Relaxed point defects in NaTi6O12 (C2/m)

Each is one defect in a periodic cell, named by the atoms that it adds and removes. Nearby atoms may have rearranged, and its site needn't be the most stable one. Unless it was free, the lattice is the bulk crystal's, which may come from another functional.

One interstitial He atom (HeNa3O36Ti18, net moment 3 μB), relaxed in r2SCAN with the lattice free:
58
Lattice="6.0363 0 -7.1487 -2.3296 5.6498 -7.2665 4.6592 0 14.5331" pbc="T T T"
O 4.005 3.767 -10.793
O 5.437 3.743 -8.587
Ti 3.483 3.761 -8.592
O 3.343 3.813 -6.804
O 0.477 3.765 -5.328
O 2.157 1.885 -5.171
Ti 2.605 3.765 -5.092
O 4.208 0 -4.118
O 4.21 3.787 -4.118
Ti 6.057 0 -3.981
Ti 6.061 3.762 -3.976
O 6.335 1.883 -3.527
Ti 0.025 3.767 -3.134
O 1.873 3.751 -3.002
Ti 3.471 0 -2.029
O 3.932 1.878 -1.983
Ti 3.475 3.762 -2.026
O 5.608 0 -1.782
O 5.593 3.769 -1.782
Ti 5.813 1.888 -1.326
O 7.767 1.907 -1.32
O 2.769 0 -0.311
O 2.804 3.71 -0.305
Na 0.051 1.883 0.001
Na 7.855 0 0.387
O 5.673 1.837 0.463
O 0.629 0 1.464
Ti 2.595 0 1.47
O 0.616 3.77 1.463
Ti 2.585 3.768 1.463
O 2.807 1.885 1.938
O 4.477 0 2.127
O 4.486 3.765 2.096
Ti 4.935 1.885 2.174
O 6.54 1.863 3.149
Ti 8.39 1.888 3.291
O 2.071 0 3.679
O 8.665 0 3.742
O 2.071 3.768 3.668
Ti 2.354 1.883 4.133
O 4.203 1.898 4.265
Ti 5.805 1.888 5.24
O 6.247 0 5.324
O 6.261 3.772 5.283
O 7.922 1.881 5.485
Ti 8.149 0 5.945
O 10.116 0 5.945
He 3.599 0 6.274
O 5.134 1.94 6.961
Na 2.381 3.766 7.267
O 7.986 0 7.725
O 2.946 1.88 8.73
Ti 4.915 1.882 8.729
O 5.149 0 9.188
Ti 7.272 0 9.431
O 4.401 1.882 10.934
Ti 4.683 0 11.388
O 6.531 0 11.524
